Relaxed crystal structures

IrB (Pm-3m), relaxed in PBE:
{"group": "Pm-3m", "cell": {"a": 2.736}, "sites": [["Ir", "1a", 0, 0, 0], ["B", "1b", 0.5, 0.5, 0.5]]}

CoB (Pm-3m), relaxed in PBE:
{"group": "Pm-3m", "cell": {"a": 2.48}, "sites": [["Co", "1a", 0, 0, 0], ["B", "1b", 0.5, 0.5, 0.5]]}

VMn (Pm-3m), relaxed in PBE:
{"group": "Pm-3m", "cell": {"a": 2.871}, "sites": [["Mn", "1a", 0, 0, 0], ["V", "1b", 0.5, 0.5, 0.5]]}
